Relaxed structures from a DFT study of CCHCH2CCCHCHC adsorbed on Ir(211)

They can include metastable forms and reference structures, such as a clean host or a free molecule. Learned potentials proposed many of the starting structures, and made any amorphous part.

A slab (C8H5Ir72), relaxed in rev-vdW-DF2 with the first 36 atoms held:
85
Lattice="10.5678 0 0 -2.1136 10.3543 0 0 0 25" pbc="T T F"
Ir 9.511 0.863 6
Ir 7.397 2.589 6
Ir 5.284 4.314 6
Ir 3.17 6.04 6
Ir 1.057 7.766 6
Ir -1.057 9.492 6
Ir 3.523 0 6.788
Ir 1.409 1.726 6.788
Ir -0.705 3.451 6.788
Ir 7.75 5.177 6.788
Ir 5.636 6.903 6.788
Ir 3.523 8.629 6.788
Ir 5.988 0.863 7.575
Ir 3.875 2.589 7.575
Ir 1.761 4.314 7.575
Ir -0.352 6.04 7.575
Ir 8.102 7.766 7.575
Ir 5.988 9.492 7.575
Ir 0 0 8.363
Ir 8.454 1.726 8.363
Ir 6.341 3.451 8.363
Ir 4.227 5.177 8.363
Ir 2.114 6.903 8.363
Ir 0 8.629 8.363
Ir 2.466 0.863 9.151
Ir 0.352 2.589 9.151
Ir 8.806 4.314 9.151
Ir 6.693 6.04 9.151
Ir 4.579 7.766 9.151
Ir 2.466 9.492 9.151
Ir 7.045 0 9.938
Ir 4.932 1.726 9.938
Ir 2.818 3.451 9.938
Ir 0.705 5.177 9.938
Ir -1.409 6.903 9.938
Ir 7.045 8.629 9.938
Ir 9.514 0.864 10.695
Ir 7.386 2.572 10.719
Ir 5.288 4.291 10.688
Ir 3.161 6.022 10.706
Ir 1.039 7.748 10.703
Ir -1.07 9.485 10.712
Ir 7.747 5.17 11.448
Ir 1.406 1.7 11.496
Ir 9.845 3.436 11.463
Ir 5.619 6.889 11.464
Ir 3.49 8.581 11.486
Ir 1.381 10.316 11.496
Ir 1.75 4.309 12.247
Ir -0.342 6.052 12.242
Ir 8.095 7.778 12.244
Ir 5.99 9.515 12.232
Ir 5.992 0.874 12.251
Ir 3.869 2.614 12.275
Ir 8.448 1.728 13.127
Ir 6.338 3.472 13.118
Ir 4.248 5.144 13.1
Ir 8.437 10.353 13.106
Ir -0.006 8.647 13.202
Ir 2.095 6.955 13.332
Ir 0.315 2.56 13.783
Ir 8.76 4.288 13.784
Ir 6.71 6.018 13.793
Ir 2.374 0.888 13.919
Ir 4.606 7.772 13.921
Ir 2.527 9.562 13.885
Ir 4.909 1.731 14.531
Ir 9.077 6.846 14.492
Ir 7.001 8.57 14.49
Ir 4.977 10.305 14.51
Ir 2.744 3.509 14.574
Ir 0.549 5.037 14.576
C 3.553 6.21 14.627
C 1.145 7.021 15.18
C 0.088 8.018 15.206
C 3.823 0.257 15.375
C 2.993 5.509 15.781
C 2.601 0.066 16.046
C 1.677 6.072 16.129
C -0.103 9.042 16.31
H -1.185 9.177 16.479
H 3.667 5.193 16.587
H 2.272 0.838 16.753
H 1.271 5.969 17.141
H 0.325 8.658 17.258

A slab (C8H5Ir72), relaxed in rev-vdW-DF2 with the first 36 atoms held:
85
Lattice="10.5678 0 0 -2.1136 10.3543 0 0 0 25" pbc="T T F"
Ir 9.511 0.863 6
Ir 7.397 2.589 6
Ir 5.284 4.314 6
Ir 3.17 6.04 6
Ir 1.057 7.766 6
Ir -1.057 9.492 6
Ir 3.523 0 6.788
Ir 1.409 1.726 6.788
Ir -0.705 3.451 6.788
Ir 7.75 5.177 6.788
Ir 5.636 6.903 6.788
Ir 3.523 8.629 6.788
Ir 5.988 0.863 7.575
Ir 3.875 2.589 7.575
Ir 1.761 4.314 7.575
Ir -0.352 6.04 7.575
Ir 8.102 7.766 7.575
Ir 5.988 9.492 7.575
Ir 0 0 8.363
Ir 8.454 1.726 8.363
Ir 6.341 3.451 8.363
Ir 4.227 5.177 8.363
Ir 2.114 6.903 8.363
Ir 0 8.629 8.363
Ir 2.466 0.863 9.151
Ir 0.352 2.589 9.151
Ir 8.806 4.314 9.151
Ir 6.693 6.04 9.151
Ir 4.579 7.766 9.151
Ir 2.466 9.492 9.151
Ir 7.045 0 9.938
Ir 4.932 1.726 9.938
Ir 2.818 3.451 9.938
Ir 0.705 5.177 9.938
Ir -1.409 6.903 9.938
Ir 7.045 8.629 9.938
Ir 9.499 0.848 10.711
Ir 7.378 2.57 10.729
Ir 5.277 4.294 10.722
Ir 3.158 6.022 10.713
Ir 1.04 7.755 10.704
Ir -1.068 9.475 10.721
Ir 7.747 5.166 11.45
Ir 1.402 1.699 11.49
Ir 9.845 3.437 11.46
Ir 5.618 6.878 11.461
Ir 3.496 8.603 11.451
Ir 1.379 10.314 11.499
Ir -0.337 6.051 12.243
Ir 5.986 9.504 12.247
Ir 5.983 0.876 12.256
Ir 3.875 2.606 12.279
Ir 1.755 4.328 12.261
Ir 8.103 7.767 12.261
Ir 6.346 3.461 13.142
Ir 4.231 5.178 13.104
Ir 2.139 6.932 13.08
Ir 8.444 10.349 13.108
Ir 8.461 1.736 13.161
Ir 0.004 8.601 13.249
Ir 0.309 2.571 13.768
Ir 8.791 4.29 13.781
Ir 6.657 6.028 13.781
Ir 4.573 7.781 13.78
Ir 2.384 0.876 13.879
Ir 2.518 9.475 13.887
Ir 4.893 1.695 14.528
Ir 9.052 6.818 14.505
Ir 6.976 8.563 14.497
Ir 4.975 10.312 14.512
Ir 2.758 3.464 14.585
Ir 0.674 5.224 14.599
C 0.005 8.053 15.303
C 3.807 0.214 15.352
C 0.888 6.979 15.639
C 2.238 4.783 15.838
C 2.563 0.125 16.012
C -0.277 9.177 16.285
H -1.36 9.397 16.27
H 2.294 0.94 16.696
C 1.817 6.91 16.722
C 2.543 5.732 16.829
H -0.044 8.847 17.317
H 2.01 7.773 17.367
H 3.332 5.572 17.568

A slab (C8H5Ir72), relaxed in rev-vdW-DF2 with the first 36 atoms held:
85
Lattice="10.5678 0 0 -2.1136 10.3543 0 0 0 25" pbc="T T F"
Ir 9.511 0.863 6
Ir 7.397 2.589 6
Ir 5.284 4.314 6
Ir 3.17 6.04 6
Ir 1.057 7.766 6
Ir -1.057 9.492 6
Ir 3.523 0 6.788
Ir 1.409 1.726 6.788
Ir -0.705 3.451 6.788
Ir 7.75 5.177 6.788
Ir 5.636 6.903 6.788
Ir 3.523 8.629 6.788
Ir 5.988 0.863 7.575
Ir 3.875 2.589 7.575
Ir 1.761 4.314 7.575
Ir -0.352 6.04 7.575
Ir 8.102 7.766 7.575
Ir 5.988 9.492 7.575
Ir 0 0 8.363
Ir 8.454 1.726 8.363
Ir 6.341 3.451 8.363
Ir 4.227 5.177 8.363
Ir 2.114 6.903 8.363
Ir 0 8.629 8.363
Ir 2.466 0.863 9.151
Ir 0.352 2.589 9.151
Ir 8.806 4.314 9.151
Ir 6.693 6.04 9.151
Ir 4.579 7.766 9.151
Ir 2.466 9.492 9.151
Ir 7.045 0 9.938
Ir 4.932 1.726 9.938
Ir 2.818 3.451 9.938
Ir 0.705 5.177 9.938
Ir -1.409 6.903 9.938
Ir 7.045 8.629 9.938
Ir 9.495 0.85 10.711
Ir 7.379 2.573 10.725
Ir 5.277 4.299 10.719
Ir 3.152 6.025 10.723
Ir 1.04 7.751 10.704
Ir -1.071 9.485 10.713
Ir 1.407 1.705 11.493
Ir 9.842 3.435 11.464
Ir 7.75 5.168 11.45
Ir 5.617 6.879 11.465
Ir 3.482 8.585 11.467
Ir 1.382 10.315 11.487
Ir -0.332 6.042 12.242
Ir 5.983 9.5 12.245
Ir 5.987 0.882 12.256
Ir 3.88 2.606 12.274
Ir 1.763 4.316 12.254
Ir 8.105 7.771 12.251
Ir 6.34 3.471 13.136
Ir 4.226 5.183 13.099
Ir 8.438 10.352 13.108
Ir 8.454 1.741 13.154
Ir -0.011 8.621 13.18
Ir 2.118 6.965 13.261
Ir 0.299 2.554 13.766
Ir 8.786 4.291 13.791
Ir 6.67 6.031 13.79
Ir 4.594 7.777 13.79
Ir 2.379 0.859 13.887
Ir 2.547 9.527 13.864
Ir 4.892 1.715 14.53
Ir 9.095 6.823 14.485
Ir 6.994 8.569 14.495
Ir 4.993 10.317 14.514
Ir 2.768 3.433 14.578
Ir 0.67 5.157 14.595
C 0.112 8.008 15.189
C 1.234 7.077 15.259
C 3.824 0.217 15.353
C 2.224 4.753 15.819
C 2.597 0.052 16.022
C 2.209 7.024 16.349
C -0.156 9.049 16.263
H -1.246 9.209 16.34
H 2.282 0.836 16.722
C 2.699 5.785 16.671
H 2.548 7.943 16.839
H 0.177 8.666 17.249
H 3.47 5.613 17.425

A slab (C8H5Ir72), relaxed in rev-vdW-DF2 with the first 36 atoms held:
85
Lattice="10.5678 0 0 -2.1136 10.3543 0 0 0 25" pbc="T T F"
Ir 9.511 0.863 6
Ir 7.397 2.589 6
Ir 5.284 4.314 6
Ir 3.17 6.04 6
Ir 1.057 7.766 6
Ir -1.057 9.492 6
Ir 3.523 0 6.788
Ir 1.409 1.726 6.788
Ir -0.705 3.451 6.788
Ir 7.75 5.177 6.788
Ir 5.636 6.903 6.788
Ir 3.523 8.629 6.788
Ir 5.988 0.863 7.575
Ir 3.875 2.589 7.575
Ir 1.761 4.314 7.575
Ir -0.352 6.04 7.575
Ir 8.102 7.766 7.575
Ir 5.988 9.492 7.575
Ir 0 0 8.363
Ir 8.454 1.726 8.363
Ir 6.341 3.451 8.363
Ir 4.227 5.177 8.363
Ir 2.114 6.903 8.363
Ir 0 8.629 8.363
Ir 2.466 0.863 9.151
Ir 0.352 2.589 9.151
Ir 8.806 4.314 9.151
Ir 6.693 6.04 9.151
Ir 4.579 7.766 9.151
Ir 2.466 9.492 9.151
Ir 7.045 0 9.938
Ir 4.932 1.726 9.938
Ir 2.818 3.451 9.938
Ir 0.705 5.177 9.938
Ir -1.409 6.903 9.938
Ir 7.045 8.629 9.938
Ir 9.487 0.85 10.702
Ir 7.38 2.572 10.714
Ir 5.264 4.292 10.713
Ir 3.152 6.023 10.722
Ir 1.04 7.755 10.723
Ir -1.074 9.479 10.704
Ir 1.379 1.701 11.472
Ir 9.85 3.44 11.458
Ir 7.733 5.154 11.468
Ir 5.617 6.877 11.466
Ir 3.505 8.606 11.474
Ir 1.38 10.326 11.477
Ir 8.098 7.761 12.229
Ir 5.993 0.878 12.268
Ir 3.882 2.611 12.263
Ir 1.758 4.329 12.273
Ir -0.328 6.033 12.25
Ir 5.998 9.496 12.256
Ir 8.473 1.719 13.139
Ir 6.349 3.463 13.129
Ir 4.225 5.195 13.123
Ir 2.096 6.92 13.123
Ir 0.015 0.04 13.187
Ir -0.009 8.65 13.25
Ir 2.51 0.923 13.798
Ir 0.318 2.6 13.787
Ir 8.789 4.266 13.77
Ir 6.66 6.027 13.788
Ir 4.591 7.764 13.795
Ir 2.486 9.493 13.801
Ir 4.904 1.679 14.51
Ir 9.094 6.774 14.492
Ir 4.881 10.297 14.506
Ir 2.782 3.428 14.577
Ir 7.008 8.575 14.593
Ir 0.669 5.174 14.707
C -1.481 9.124 14.677
C 2.073 4.468 15.999
C 8.658 9.211 16.038
C -0.821 7.002 16.32
H 8.384 10.194 16.44
C 0.207 6.118 16.506
C -1.352 8.209 17.043
C 2.071 4.914 17.33
C 1.047 5.808 17.605
H -0.561 8.7 17.644
H 8.428 7.898 17.753
H 2.819 4.591 18.057
H 0.887 6.246 18.595

A slab (C8H5Ir72), relaxed in rev-vdW-DF2 with the first 36 atoms held:
85
Lattice="10.5678 0 0 -2.1136 10.3543 0 0 0 25" pbc="T T F"
Ir 9.511 0.863 6
Ir 7.397 2.589 6
Ir 5.284 4.314 6
Ir 3.17 6.04 6
Ir 1.057 7.766 6
Ir -1.057 9.492 6
Ir 3.523 0 6.788
Ir 1.409 1.726 6.788
Ir -0.705 3.451 6.788
Ir 7.75 5.177 6.788
Ir 5.636 6.903 6.788
Ir 3.523 8.629 6.788
Ir 5.988 0.863 7.575
Ir 3.875 2.589 7.575
Ir 1.761 4.314 7.575
Ir -0.352 6.04 7.575
Ir 8.102 7.766 7.575
Ir 5.988 9.492 7.575
Ir 0 0 8.363
Ir 8.454 1.726 8.363
Ir 6.341 3.451 8.363
Ir 4.227 5.177 8.363
Ir 2.114 6.903 8.363
Ir 0 8.629 8.363
Ir 2.466 0.863 9.151
Ir 0.352 2.589 9.151
Ir 8.806 4.314 9.151
Ir 6.693 6.04 9.151
Ir 4.579 7.766 9.151
Ir 2.466 9.492 9.151
Ir 7.045 0 9.938
Ir 4.932 1.726 9.938
Ir 2.818 3.451 9.938
Ir 0.705 5.177 9.938
Ir -1.409 6.903 9.938
Ir 7.045 8.629 9.938
Ir 9.513 0.839 10.678
Ir 7.388 2.573 10.703
Ir 5.267 4.309 10.702
Ir 3.159 6.022 10.725
Ir 1.053 7.76 10.697
Ir -1.058 9.478 10.707
Ir 1.387 1.704 11.453
Ir 9.841 3.434 11.476
Ir 7.723 5.15 11.487
Ir 5.625 6.889 11.459
Ir 3.505 8.597 11.451
Ir 1.398 10.334 11.467
Ir -0.336 6.058 12.24
Ir 5.989 0.858 12.251
Ir 3.889 2.626 12.254
Ir 1.784 4.31 12.28
Ir 8.106 7.776 12.251
Ir 5.994 9.502 12.258
Ir 10.566 0.001 13.134
Ir 8.49 1.693 13.108
Ir 2.078 6.903 13.115
Ir 0.001 8.632 13.139
Ir 6.337 3.405 13.237
Ir 4.22 5.153 13.193
Ir 2.388 0.839 13.768
Ir 0.393 2.569 13.796
Ir 2.48 9.429 13.787
Ir 8.796 4.279 13.924
Ir 6.719 6.067 13.9
Ir 4.553 7.823 13.864
Ir 4.755 1.539 14.486
Ir 0.643 5.11 14.501
Ir 9.117 6.831 14.496
Ir 7.048 8.637 14.512
Ir 7.013 0.023 14.574
C 7.654 2.744 14.646
Ir 2.801 3.406 14.61
C 4.909 6.11 14.858
C 7.439 1.859 15.804
C 4.135 3.528 16.136
C 5.036 2.478 16.155
H 8.393 1.631 16.308
C 4.74 5.919 16.273
C 6.356 2.268 16.831
C 4.356 4.756 16.869
H 5.004 6.778 16.9
H 6.681 3.186 17.363
H 6.271 1.465 17.583
H 4.341 4.709 17.965

A slab (C8H5Ir72), relaxed in rev-vdW-DF2 with the first 36 atoms held:
85
Lattice="10.5678 0 0 -2.1136 10.3543 0 0 0 25" pbc="T T F"
Ir 9.511 0.863 6
Ir 7.397 2.589 6
Ir 5.284 4.314 6
Ir 3.17 6.04 6
Ir 1.057 7.766 6
Ir -1.057 9.492 6
Ir 3.523 0 6.788
Ir 1.409 1.726 6.788
Ir -0.705 3.451 6.788
Ir 7.75 5.177 6.788
Ir 5.636 6.903 6.788
Ir 3.523 8.629 6.788
Ir 5.988 0.863 7.575
Ir 3.875 2.589 7.575
Ir 1.761 4.314 7.575
Ir -0.352 6.04 7.575
Ir 8.102 7.766 7.575
Ir 5.988 9.492 7.575
Ir 0 0 8.363
Ir 8.454 1.726 8.363
Ir 6.341 3.451 8.363
Ir 4.227 5.177 8.363
Ir 2.114 6.903 8.363
Ir 0 8.629 8.363
Ir 2.466 0.863 9.151
Ir 0.352 2.589 9.151
Ir 8.806 4.314 9.151
Ir 6.693 6.04 9.151
Ir 4.579 7.766 9.151
Ir 2.466 9.492 9.151
Ir 7.045 0 9.938
Ir 4.932 1.726 9.938
Ir 2.818 3.451 9.938
Ir 0.705 5.177 9.938
Ir -1.409 6.903 9.938
Ir 7.045 8.629 9.938
Ir 9.476 0.855 10.683
Ir 7.374 2.576 10.713
Ir 5.274 4.31 10.702
Ir 3.153 6.022 10.716
Ir 1.044 7.751 10.704
Ir -1.072 9.478 10.705
Ir 1.393 1.705 11.472
Ir 9.847 3.434 11.456
Ir 7.733 5.158 11.462
Ir 5.618 6.881 11.465
Ir 3.502 8.603 11.474
Ir 1.38 10.335 11.484
Ir -0.322 6.047 12.249
Ir 5.983 0.878 12.264
Ir 3.893 2.617 12.252
Ir 1.761 4.319 12.27
Ir 8.111 7.759 12.267
Ir 6.008 9.491 12.267
Ir 10.532 0.033 13.107
Ir 8.456 1.729 13.138
Ir 6.335 3.46 13.127
Ir 4.222 5.187 13.116
Ir 2.103 6.915 13.115
Ir -0.007 8.609 13.251
Ir 0.301 2.612 13.78
Ir 8.784 4.262 13.764
Ir 6.646 6.042 13.794
Ir 4.592 7.777 13.805
Ir 2.507 9.477 13.804
Ir 2.444 0.85 13.907
Ir 4.863 1.655 14.501
Ir 9.064 6.725 14.495
Ir 4.885 10.314 14.507
Ir 2.765 3.393 14.573
Ir 7.067 8.601 14.57
C -0.948 9.794 14.641
Ir 0.699 5.192 14.68
C -1.787 9.418 15.792
C 2.168 4.581 15.937
C -0.646 7.227 16.179
H 8.353 10.313 16.275
C 0.394 6.359 16.374
C -1.15 8.475 16.83
C 2.286 5.191 17.197
C 1.315 6.154 17.433
H -0.335 9.008 17.361
H 8.658 8.206 17.586
H 3.079 4.932 17.901
H 1.253 6.721 18.368
